Relaxed structures from a DFT study of gaseous MgI2; name: magnesium diiodide

They can include metastable forms and fragments. An ion may have rearranged or come apart. Learned potentials proposed many of the starting structures.

The neutral form of MgI2 (2 I and 1 Mg atoms, singlet), relaxed in ωB97X-D3(BJ):
3
pbc="F F F"
Mg 0 0 0
I 2.341 -0.212 0.859
I -2.341 0.212 -0.859

The cation of MgI2 (2 I and 1 Mg atoms, charge +1, doublet), relaxed in ωB97X-D3(BJ):
3
pbc="F F F"
Mg 1.155 -0.372 -0.414
I -1.174 0.055 -1.339
I 0.019 0.317 1.753

The anion of MgI2 (2 I and 1 Mg atoms, charge -1, doublet), relaxed in ωB97X-D3(BJ):
3
pbc="F F F"
Mg 0.192 0.873 -0.335
I 2.016 -0.603 0.945
I -2.208 -0.269 -0.609
